Relaxed structures from a DFT study of these cases:
- an O vacancy with added N near the interface of amorphous HfO2 on amorphous InGa3Zn2O8
- an O vacancy near the interface of amorphous HfO2 on amorphous InGa3Zn2O8

They can include metastable forms and reference structures, such as a clean host or a free molecule. Learned potentials proposed many of the starting structures, and made any amorphous part.

A periodic cell (Ga30Hf40In10NO159Zn20, charge +3), relaxed in r2SCAN:
260
Lattice="11 0 0 0 11 0 0 0 25.96" pbc="T T T"
O 6.245 8.431 0.003
Ga 0.845 4.814 0.229
O 0.618 1.329 0.4
Ga 1.795 9.359 0.569
O 4.513 5.719 0.742
O 4.28 10.991 0.661
O 0.458 8.109 0.869
O 3.427 8.456 0.922
Zn 4.784 1.883 1.008
O 10.266 5.816 0.952
In 9.734 2.446 1.103
O 7.709 9.975 1.285
Zn 7.292 0.856 1.697
O 1.83 5.537 1.676
O 7.172 5.863 1.703
Zn 7.08 7.981 1.761
In 9.801 9.813 1.806
O 1.063 10.39 1.948
Ga 1.417 1.317 2.132
O 6.236 2.625 2.143
Zn 5.721 4.573 2.104
Ga 4.502 9.78 2.097
O 3.168 2.044 2.177
O 0.607 3.079 2.35
Ga 0.512 6.797 2.283
O 9.015 7.792 2.314
O 9.334 0.861 2.453
Ga 8.886 5.627 2.529
In 3.464 6.777 2.484
O 8.906 3.739 2.559
Zn 2.645 3.855 2.712
O 5.238 8.088 2.844
O 5.78 0.065 2.964
O 1.715 7.876 3.17
O 4.246 4.917 3.389
O 3.36 10.178 3.496
Zn 7.567 2.866 3.627
O 10.581 5.832 3.564
Zn 4.075 1.024 3.697
Ga 1.513 9.687 3.725
Ga 0.164 4.101 3.861
O 1.167 0.796 4.046
O 10.312 9.661 3.975
O 8.16 6.088 4.274
In 10.082 0.817 4.477
In 9.061 7.977 4.467
Ga 6.756 10.678 4.452
O 1.892 4.299 4.572
Ga 5.464 7.912 4.695
O 7.107 8.918 4.699
O 8.02 1.021 4.904
O 3.474 6.927 4.872
O 10.253 2.987 5.008
O 6.624 3.575 5.106
O 3.685 2.025 5.232
Ga 3.463 5.078 5.164
Ga 7.199 5.226 5.525
O 1.628 9.387 5.595
O 5.876 6.465 5.715
O 5.873 0.302 5.948
In 1.9 1.306 5.965
Zn 5.067 2.927 6.14
Ga 2.773 8.087 6.086
O 4.583 8.747 6.328
O 9.734 7.955 6.441
O 10.811 0.37 6.542
Zn 0.001 9.377 6.646
Ga 7.444 1.191 6.722
Ga 10.447 3.451 6.764
O 4.07 4.547 6.846
Ga 4.747 10.445 7.079
O 1.048 2.689 7.293
O 10.523 5.197 7.265
O 7.917 5.264 7.252
O 3.047 0.108 7.368
Zn 5.677 7.306 7.393
O 9.073 2.386 7.526
O 6.294 2.371 7.573
Ga 9.112 6.666 7.581
O 2.058 7.495 7.684
O 8.296 10.842 7.763
Zn 0.976 5.939 8.12
Ga 9.909 0.727 8.155
O 7.406 7.713 8.247
In 7.669 3.673 8.619
O 5.751 10.468 8.616
Ga 4.268 4.724 8.739
O 0.416 9.857 8.662
Ga 7.436 9.506 8.813
Ga 2.213 10.386 8.835
Zn 1.923 2.642 8.911
O 4.576 6.719 8.877
Zn 5.483 1.577 9.199
O 3.839 2.938 9.209
O 10.206 6.971 9.173
Ga 2.874 7.452 9.407
O 2.407 5.522 9.506
O 6.031 4.688 9.623
O 3.448 9.233 9.569
Ga 10.716 8.691 9.949
O 2.001 0.808 9.956
O 9.961 1.125 9.997
O 7.18 2.139 10.084
O 8.945 9.423 10.091
In 6.343 6.713 10.178
O 8.894 4.273 10.298
O 6.404 8.9 10.477
O 1.248 3.216 10.648
Ga 9.557 5.953 10.616
O 1.352 7.814 10.611
Ga 4.845 9.958 10.649
O 4.87 0.773 10.839
Zn 0.516 0.33 11.016
Ga 8.356 1.102 11.011
In 3.317 2.038 11.246
Ga 1.888 4.916 11.216
O 8.174 6.937 11.227
Zn 7.268 3.6 11.52
In 10.419 3.083 11.629
O 10.975 5.323 11.64
Ga 7.935 8.898 11.604
O 3.445 4.057 11.826
O 0.032 9.545 11.815
O 5.091 6.668 11.88
O 7.739 10.845 12.196
O 8.602 2.396 12.371
O 4.475 9.424 12.373
Ga 1.114 8.081 12.481
Ga 4.751 5.051 12.555
O 10.957 1.17 12.672
O 2.097 6.307 12.823
O 2.748 0.981 12.957
O 6.228 4.073 13.019
Zn 5.611 8.081 13.152
O 7.479 8.479 13.315
Zn 10.222 10.454 13.302
O 0.866 3.591 13.384
O 10.544 7.394 13.477
Zn 3.384 10.246 13.605
Hf 0.391 5.538 13.753
Hf 7.213 0.532 14.131
Hf 1.339 1.784 14.106
O 2.081 8.581 14.057
O 9.48 4.53 14.229
O 4.27 5.205 14.416
Zn 8.912 7.907 14.42
O 5.576 1.888 14.693
Hf 3.187 6.909 14.734
O 8.879 10.415 14.682
O 4.916 7.887 14.97
O 0.528 10.817 15.002
Hf 5.659 3.885 15.072
N 9.738 5.273 15.225
O 8.272 1.815 15.308
O 6.037 10.469 15.311
O 1.568 5.711 15.388
O 2.799 2.313 15.507
O 3.236 10.467 15.536
O 0.048 2.233 15.706
O 7.29 4.695 15.821
Hf 9.865 0.615 16.032
O 7.987 7.764 16.097
Hf 4.457 0.933 16.152
Hf 1.518 9.423 16.162
Hf 8.982 3.505 16.266
Hf 6.151 8.723 16.473
O 2.68 7.624 16.644
O 10.907 7.885 16.643
O 5.207 3.787 17.041
O 10.902 4.234 17.037
Hf 1.718 2.948 17.142
Hf 0.902 6.229 17.289
O 10.179 10.265 17.467
O 5.838 1.109 17.596
O 5.469 7.055 17.556
O 9.414 1.828 17.721
Hf 9.117 8.357 17.772
O 3.358 1.787 17.898
Hf 6.811 5.498 17.862
O 4.937 9.578 17.948
O 7.504 9.609 17.859
O 2.06 10.087 17.876
O 8.392 4.128 18
O 2.2 4.715 18.072
O 0.854 1.821 18.538
Hf 3.699 7.985 18.503
O 8.223 6.732 18.675
Hf 5.176 2.742 18.842
O 10.802 5.692 19.004
O 1.668 7.407 18.985
Hf 10.174 3.655 19.06
Hf 10.053 0.428 19.174
Hf 6.398 10.879 19.213
Hf 2.651 0.42 19.364
O 6.072 4.626 19.47
O 10.15 8.322 19.535
O 3.844 6.374 19.722
O 6.873 1.997 19.765
O 4.587 0.866 19.964
Hf 1.817 5.536 20.07
O 3.208 9.381 20.079
O 8.387 10.743 20.056
O 0.702 10.76 20.153
O 9.848 2.037 20.425
O 0.79 3.816 20.42
O 8.959 4.482 20.424
O 4.117 3.402 20.473
Hf 9.47 6.473 20.55
Hf 0.927 8.74 20.572
O 6.125 9.722 20.904
O 2.335 1.518 21.132
Hf 7.553 3.206 21.258
Hf 4.761 5.267 21.276
O 0.438 6.733 21.311
O 8.03 7.661 21.306
Hf 0.524 2.142 21.586
O 2.685 5.571 21.849
Hf 8.092 9.604 21.794
Hf 4.359 9.016 21.908
O 10.297 9.382 21.929
O 6.67 4.886 22
O 5.275 7.153 22.022
Hf 4.174 1.987 22.061
O 2.27 8.42 22.154
O 6.2 2.12 22.476
O 4.231 10.938 22.527
O 9.152 5.798 22.585
O 8.694 2.769 22.875
O 4.266 3.951 22.947
Hf 7.221 6.691 23.008
O 0.494 3.402 23.119
Hf 1.629 6.753 23.166
O 0.43 0.879 23.255
O 7.116 8.737 23.435
O 8.686 10.716 23.449
Hf 9.69 4.299 23.819
Hf 10.666 10.096 23.765
O 3.168 1.692 24.011
O 0.351 8.179 24.018
O 4.242 8.894 24.021
Hf 7.087 2.209 24.404
O 0.282 5.755 24.522
O 5.776 5.962 24.473
O 3.084 6.345 24.467
Hf 3.924 10.835 24.579
O 6.074 0.31 24.676
Hf 1.275 2.149 24.699
Hf 4.137 4.475 24.849
O 8.369 6.772 24.819
O 8.022 3.981 24.961
O 1.91 10.296 24.963
Hf 7.493 9.946 25.132
O 5.428 2.994 25.414
Hf 10.164 7.327 25.427
Hf 4.62 7.448 25.401
O 10.655 3.472 25.507
O 2.317 3.794 25.496
O 9.604 9.425 25.489
Zn 7.217 5.488 25.812
O 8.208 1.324 25.859

A periodic cell (Ga30Hf40In10NO159Zn20, charge +2, net moment 1 μB), relaxed in r2SCAN:
260
Lattice="11 0 0 0 11 0 0 0 25.96" pbc="T T T"
Ga 0.899 4.808 0.224
O 0.653 1.295 0.363
Ga 1.845 9.319 0.557
O 4.544 5.709 0.721
O 4.302 10.969 0.654
O 0.634 7.959 0.775
O 3.497 8.441 0.906
Zn 4.78 1.868 1.008
O 10.298 5.797 0.951
In 9.735 2.433 1.09
O 7.71 9.933 1.33
Zn 7.295 0.833 1.732
O 1.862 5.478 1.704
O 7.204 5.86 1.715
Zn 7.109 7.955 1.802
In 9.796 9.813 1.843
O 1.034 10.328 1.925
Ga 1.407 1.278 2.119
O 6.238 2.609 2.143
Zn 5.738 4.562 2.1
Ga 4.521 9.763 2.099
O 3.164 2.006 2.177
Ga 0.526 6.752 2.279
O 9.084 7.768 2.332
O 0.592 3.022 2.36
O 9.339 0.857 2.467
Ga 8.911 5.591 2.55
In 3.48 6.759 2.467
O 8.899 3.708 2.561
Zn 2.662 3.817 2.712
O 5.249 8.068 2.857
O 5.778 0.049 2.984
O 1.714 7.853 3.158
O 4.258 4.901 3.381
O 3.349 10.155 3.471
Zn 7.561 2.851 3.644
O 10.602 5.778 3.567
Zn 4.052 0.995 3.715
Ga 1.508 9.664 3.728
Ga 0.178 4.05 3.875
O 1.173 0.759 4.046
O 10.299 9.65 3.998
O 8.18 6.052 4.302
In 10.08 0.801 4.5
In 9.064 7.953 4.495
Ga 6.748 10.661 4.481
O 1.909 4.237 4.568
Ga 5.457 7.895 4.712
O 7.107 8.896 4.694
O 8.011 1.003 4.928
O 3.465 6.899 4.872
O 10.242 2.96 5.027
O 6.614 3.559 5.117
Ga 3.464 5.053 5.159
O 3.685 1.992 5.255
Ga 7.204 5.2 5.563
O 1.612 9.346 5.586
O 5.886 6.45 5.723
O 5.859 0.272 5.973
In 1.883 1.32 5.997
Ga 2.744 8.043 6.096
Zn 5.058 2.916 6.168
O 4.555 8.722 6.326
O 10.801 0.361 6.548
O 9.713 7.933 6.472
Zn 0 9.351 6.658
Ga 7.44 1.166 6.757
Ga 10.4 3.421 6.794
O 4.07 4.545 6.839
Ga 4.7 10.421 7.089
O 1.022 2.7 7.317
O 7.888 5.214 7.307
O 10.477 5.177 7.261
O 3.001 0.084 7.385
Zn 5.613 7.258 7.408
O 9.052 2.345 7.581
O 6.284 2.35 7.598
Ga 9.073 6.643 7.619
O 1.987 7.475 7.677
O 8.28 10.798 7.773
Ga 9.909 0.645 8.2
Zn 0.889 5.923 8.188
O 7.361 7.678 8.232
O 5.725 10.432 8.608
In 7.655 3.636 8.716
O 0.343 9.883 8.658
Ga 4.191 4.706 8.754
Ga 7.399 9.462 8.816
O 4.499 6.696 8.885
Ga 2.149 10.419 8.88
Zn 1.706 2.715 9.033
Zn 5.434 1.556 9.178
O 3.714 2.93 9.163
O 10.149 6.921 9.215
Ga 2.792 7.448 9.407
O 2.302 5.532 9.544
O 3.393 9.228 9.539
O 5.965 4.659 9.601
O 1.906 0.84 9.987
O 9.891 1.054 10.039
Ga 10.665 8.714 9.975
O 7.123 2.102 10.134
O 8.901 9.388 10.099
In 6.304 6.676 10.165
O 8.79 4.203 10.525
O 6.365 8.865 10.462
O 1.279 7.884 10.601
Ga 4.808 9.928 10.62
Ga 9.498 5.91 10.695
O 4.779 0.744 10.771
O 1.05 3.242 10.767
Ga 8.292 0.992 10.994
Zn 0.45 0.496 11.148
In 3.292 2.093 11.187
O 8.117 6.931 11.21
Ga 1.779 4.936 11.299
Ga 7.887 8.872 11.628
Zn 7.155 3.47 11.66
O 3.408 4.117 11.713
O 10.939 5.412 11.722
O 5.12 6.644 11.887
O 0.016 9.634 11.872
In 10.255 3.196 12.05
O 7.642 10.749 12.18
O 4.409 9.372 12.33
O 8.39 2.124 12.533
Ga 4.719 5.035 12.536
Ga 1.072 8.108 12.498
O 2.005 6.388 12.817
O 2.852 1.097 12.947
O 0.026 1.351 12.864
O 5.975 3.83 13.081
Zn 5.605 8.085 13.135
O 7.479 8.404 13.337
Zn 10.376 10.517 13.449
O 1.084 3.707 13.484
Zn 3.419 10.333 13.543
O 10.57 7.46 13.583
O 9.465 4.475 13.753
Hf 0.206 5.529 13.877
O 2.076 8.717 14.035
Hf 7.43 0.753 14.061
Hf 1.603 1.952 14.207
O 4.131 5.28 14.316
Zn 8.938 7.939 14.412
Hf 3.12 6.982 14.633
O 8.95 10.649 14.744
O 5.772 1.835 14.891
O 4.896 7.92 14.941
O 0.521 10.901 15.046
Hf 5.136 3.75 15.165
O 6.241 10.429 15.243
O 8.526 2.095 15.297
O 3.185 2.791 15.44
O 1.579 5.827 15.362
O 3.174 10.787 15.428
Hf 8.582 4.114 15.551
O 6.811 4.971 15.619
O 0.655 2.158 16.035
Hf 9.992 0.905 16.126
N 10.14 5.564 16.136
O 8.072 7.824 16.1
Hf 1.595 9.548 16.107
Hf 4.845 0.557 16.287
Hf 6.21 8.676 16.356
O 10.597 4.317 16.51
O 2.688 7.715 16.583
O 10.994 8.191 16.654
Hf 2.121 2.887 17.248
O 5.175 3.873 17.182
Hf 0.882 6.443 17.164
O 4.828 9.745 17.508
O 10.011 10.424 17.511
O 8.325 4.209 17.599
O 5.464 7.172 17.59
O 6.151 1.138 17.719
Hf 6.75 5.532 17.828
Hf 9.107 8.466 17.776
O 3.619 1.66 17.861
O 9.639 1.895 17.882
O 2.162 10.068 17.894
O 2.098 4.752 17.983
O 7.406 9.545 17.99
Hf 3.696 8.088 18.419
O 8.203 6.779 18.647
O 1.166 1.739 18.658
Hf 10.016 3.688 18.834
O 10.766 5.698 18.786
Hf 5.349 2.739 18.889
O 1.678 7.487 18.965
Hf 10.211 0.47 19.253
Hf 2.749 0.42 19.382
Hf 6.607 10.958 19.355
O 6.087 4.687 19.475
O 10.154 8.332 19.53
O 3.827 6.391 19.642
O 7.037 2.043 19.885
O 4.731 0.887 20.016
Hf 1.8 5.579 19.951
O 3.458 9.392 20.034
O 8.818 4.479 20.145
O 8.526 10.762 20.141
O 0.844 10.7 20.183
O 0.717 3.898 20.285
O 4.178 3.378 20.435
Hf 9.457 6.437 20.402
O 9.895 2.105 20.462
Hf 0.917 8.711 20.574
O 6.258 9.74 21.003
O 2.403 1.558 21.157
Hf 4.76 5.269 21.182
O 0.422 6.705 21.24
O 8.125 7.635 21.322
Hf 7.697 3.223 21.371
Hf 0.606 2.311 21.538
O 2.678 5.524 21.752
Hf 4.445 9.002 21.88
O 10.368 9.403 21.95
Hf 8.209 9.572 21.859
O 6.655 4.848 21.994
O 5.348 7.135 21.986
Hf 4.241 1.978 22.052
O 2.337 8.367 22.082
O 9.144 5.568 22.376
O 6.267 2.116 22.521
O 4.254 10.921 22.519
O 4.276 3.944 22.91
Hf 7.283 6.609 22.936
O 8.743 2.765 23.017
O 0.511 3.475 23.127
Hf 1.677 6.703 23.099
O 0.471 0.914 23.217
O 7.306 8.637 23.512
O 8.767 10.703 23.509
Hf 10.762 10.12 23.786
Hf 9.665 4.386 23.931
O 3.204 1.675 24.025
O 0.377 8.15 23.957
O 4.322 8.878 24.007
Hf 7.123 2.16 24.444
O 3.158 6.335 24.39
O 0.359 5.749 24.519
O 5.853 5.932 24.464
Hf 3.953 10.817 24.562
O 6.103 0.251 24.668
Hf 1.295 2.162 24.665
O 8.585 6.41 24.665
Hf 4.178 4.451 24.81
O 1.93 10.238 24.934
O 8.064 3.862 25.142
Hf 7.549 9.935 25.168
O 5.44 2.958 25.408
Hf 10.24 7.321 25.407
Hf 4.691 7.423 25.374
O 10.711 3.462 25.529
O 2.365 3.797 25.48
O 9.667 9.369 25.536
Zn 7.242 5.451 25.826
O 8.227 1.202 25.887
O 6.355 8.343 25.951

A periodic cell (Ga30Hf40In10NO159Zn20, charge +1, net moment 2 μB), relaxed in r2SCAN:
260
Lattice="11 0 0 0 11 0 0 0 25.96" pbc="T T T"
O 6.292 8.384 -0.001
Ga 0.865 4.832 0.2
O 0.632 1.327 0.382
Ga 1.812 9.353 0.555
O 4.521 5.728 0.729
O 4.286 10.981 0.657
O 0.511 8.069 0.832
O 3.45 8.45 0.909
Zn 4.774 1.879 0.99
O 10.275 5.825 0.95
In 9.737 2.43 1.092
O 7.699 9.958 1.311
Zn 7.286 0.846 1.71
O 1.835 5.508 1.677
O 7.181 5.855 1.706
Zn 7.081 7.965 1.781
In 9.791 9.803 1.821
O 1.048 10.367 1.941
Ga 1.409 1.293 2.131
O 6.227 2.613 2.137
Zn 5.717 4.565 2.083
Ga 4.503 9.769 2.093
O 3.163 2.023 2.178
Ga 0.512 6.773 2.271
O 9.028 7.777 2.331
O 0.596 3.037 2.376
O 9.34 0.852 2.464
Ga 8.896 5.604 2.529
In 3.471 6.761 2.461
O 8.899 3.717 2.552
Zn 2.637 3.837 2.702
O 5.235 8.073 2.854
O 5.774 0.052 2.981
O 1.715 7.853 3.158
O 4.245 4.897 3.375
O 3.35 10.16 3.483
Zn 7.557 2.859 3.624
O 10.59 5.799 3.561
Zn 4.059 1.006 3.705
Ga 1.509 9.661 3.73
Ga 0.168 4.07 3.882
O 10.309 9.637 3.983
O 1.175 0.76 4.063
O 8.173 6.046 4.288
In 10.086 0.794 4.496
In 9.06 7.946 4.487
Ga 6.748 10.648 4.468
O 1.901 4.269 4.568
Ga 5.452 7.877 4.708
O 7.102 8.883 4.694
O 8.021 0.977 4.929
O 3.477 6.898 4.873
O 10.241 2.964 5.025
O 6.613 3.549 5.105
Ga 3.471 5.048 5.162
O 3.687 1.978 5.261
Ga 7.214 5.186 5.55
O 1.624 9.33 5.594
O 5.892 6.431 5.719
O 5.871 0.247 5.975
In 1.905 1.257 6.01
Ga 2.761 8.031 6.113
Zn 5.068 2.896 6.167
O 4.575 8.696 6.34
O 9.732 7.906 6.457
O 10.813 0.334 6.551
Zn 0.009 9.327 6.667
Ga 7.453 1.123 6.757
Ga 10.44 3.401 6.793
O 4.081 4.526 6.841
Ga 4.739 10.387 7.108
O 1.054 2.663 7.311
O 7.928 5.195 7.28
O 10.524 5.151 7.28
O 3.035 0.035 7.393
Zn 5.654 7.239 7.409
O 6.309 2.327 7.582
O 9.085 2.322 7.566
Ga 9.115 6.617 7.614
O 2.038 7.437 7.699
O 8.306 10.766 7.777
Ga 9.924 0.635 8.199
Zn 0.934 5.888 8.23
O 7.399 7.651 8.236
O 5.766 10.404 8.622
In 7.694 3.61 8.678
O 0.393 9.827 8.652
Ga 4.221 4.669 8.763
Ga 7.443 9.431 8.843
O 4.548 6.658 8.885
Ga 2.195 10.35 8.888
Zn 1.769 2.659 9.015
Zn 5.462 1.544 9.183
O 3.767 2.882 9.161
O 10.202 6.902 9.206
Ga 2.852 7.401 9.432
O 6.015 4.628 9.6
O 2.361 5.477 9.574
O 3.453 9.186 9.571
O 1.948 0.784 9.972
O 9.915 1.016 10.032
Ga 10.717 8.688 9.989
O 7.175 2.063 10.096
O 8.95 9.344 10.115
In 6.338 6.653 10.176
O 8.867 4.171 10.458
O 6.43 8.842 10.485
O 1.335 7.838 10.596
Ga 9.561 5.88 10.678
Ga 4.868 9.903 10.653
O 4.837 0.724 10.791
O 1.133 3.153 10.762
Ga 8.321 0.961 11.01
Zn 0.486 0.454 11.135
In 3.305 2.015 11.21
O 8.158 6.873 11.195
Ga 1.84 4.835 11.345
Zn 7.216 3.491 11.552
O 3.508 4.045 11.711
O 10.982 5.324 11.698
Ga 7.962 8.821 11.664
O 5.099 6.691 11.867
O 0.077 9.606 11.855
In 10.282 3.166 12.042
O 7.696 10.705 12.202
O 4.519 9.379 12.374
O 8.372 2.134 12.51
Ga 4.736 5.071 12.514
Ga 1.137 8.068 12.481
O 10.967 1.289 12.819
O 2.103 6.345 12.817
O 2.805 0.944 12.925
O 6.211 4.102 12.989
Zn 5.694 8.072 13.174
O 1.226 3.683 13.377
O 10.559 7.409 13.397
O 7.6 8.282 13.369
Zn 10.34 10.419 13.442
Zn 3.462 10.233 13.612
O 9.683 4.297 13.888
Hf 0.314 5.527 13.87
O 2.098 8.631 14.049
Hf 7.39 0.788 14.067
Hf 1.545 1.898 14.123
O 4.272 5.256 14.359
Zn 8.902 7.479 14.491
O 5.711 2.004 14.704
Hf 3.186 6.947 14.695
O 8.906 10.671 14.721
O 4.925 7.952 14.958
O 0.521 10.795 15.029
Hf 5.664 3.993 15.051
O 8.447 2.114 15.333
O 6.112 10.603 15.26
O 1.681 5.696 15.383
O 3.039 2.448 15.491
O 3.279 10.573 15.515
O 7.263 5.014 15.621
N 9.977 6.046 15.56
O 0.404 2.168 15.805
Hf 9.046 4.018 15.845
Hf 9.934 0.822 16.102
Hf 4.596 0.973 16.119
O 7.957 7.911 16.108
Hf 1.571 9.478 16.137
Hf 6.149 8.86 16.42
O 2.7 7.681 16.606
O 10.967 8.053 16.672
O 5.353 3.918 17.042
O 10.933 4.213 16.968
Hf 1.837 2.991 17.145
Hf 0.811 6.242 17.163
O 5.473 7.17 17.547
O 10.108 10.362 17.491
O 5.938 1.189 17.61
O 8.42 4.251 17.747
Hf 9.118 8.464 17.748
Hf 6.821 5.598 17.813
O 9.52 1.844 17.855
O 3.473 1.853 17.882
O 4.916 9.704 17.9
O 7.475 9.662 17.906
O 2.098 10.13 17.878
O 2.199 4.81 18.039
Hf 3.696 8.059 18.448
O 1.019 1.839 18.575
O 8.225 6.825 18.665
Hf 5.257 2.82 18.816
Hf 10.081 3.658 18.898
O 10.766 5.745 18.911
O 1.654 7.476 18.953
Hf 10.059 0.428 19.24
Hf 6.401 10.929 19.224
Hf 2.657 0.503 19.326
O 6.066 4.74 19.43
O 10.145 8.407 19.527
O 3.839 6.451 19.698
O 6.909 2.069 19.79
O 4.614 0.918 19.98
Hf 1.788 5.6 19.977
O 3.233 9.409 20.074
O 8.363 10.791 20.104
O 0.754 10.786 20.164
O 0.728 3.899 20.347
O 8.869 4.511 20.259
O 9.845 2.086 20.448
O 4.163 3.433 20.438
Hf 9.465 6.486 20.451
Hf 0.96 8.768 20.515
O 6.132 9.736 20.925
O 2.349 1.595 21.134
Hf 4.754 5.306 21.203
Hf 7.62 3.233 21.277
O 0.423 6.78 21.264
O 8.054 7.676 21.302
Hf 0.54 2.272 21.543
O 2.668 5.58 21.78
Hf 8.102 9.616 21.804
Hf 4.361 9.032 21.87
O 10.279 9.45 21.92
Hf 4.2 2.002 22.014
O 6.656 4.888 21.977
O 5.297 7.17 22.017
O 2.277 8.433 22.143
O 6.224 2.128 22.488
O 9.153 5.718 22.465
O 4.218 10.951 22.513
O 8.707 2.801 22.928
O 4.257 3.965 22.91
Hf 7.244 6.668 22.948
O 0.475 3.464 23.129
Hf 1.632 6.758 23.102
O 0.427 0.921 23.23
O 7.201 8.698 23.48
O 8.675 10.748 23.475
Hf 10.662 10.136 23.739
Hf 9.656 4.372 23.87
O 3.169 1.706 24.011
O 0.327 8.192 23.97
O 4.276 8.911 24.009
Hf 7.101 2.192 24.399
O 3.102 6.355 24.417
O 0.312 5.779 24.517
O 5.797 5.955 24.46
Hf 3.923 10.851 24.557
O 6.069 0.3 24.674
Hf 1.269 2.169 24.669
O 8.475 6.57 24.73
Hf 4.144 4.473 24.801
O 8.022 3.926 25.043
O 1.921 10.285 24.95
Hf 7.498 9.952 25.146
O 5.422 2.989 25.4
Hf 10.187 7.345 25.402
Hf 4.639 7.448 25.361
O 10.668 3.486 25.523
O 2.329 3.811 25.476
O 9.599 9.406 25.497
Zn 7.203 5.476 25.81
O 8.207 1.274 25.874
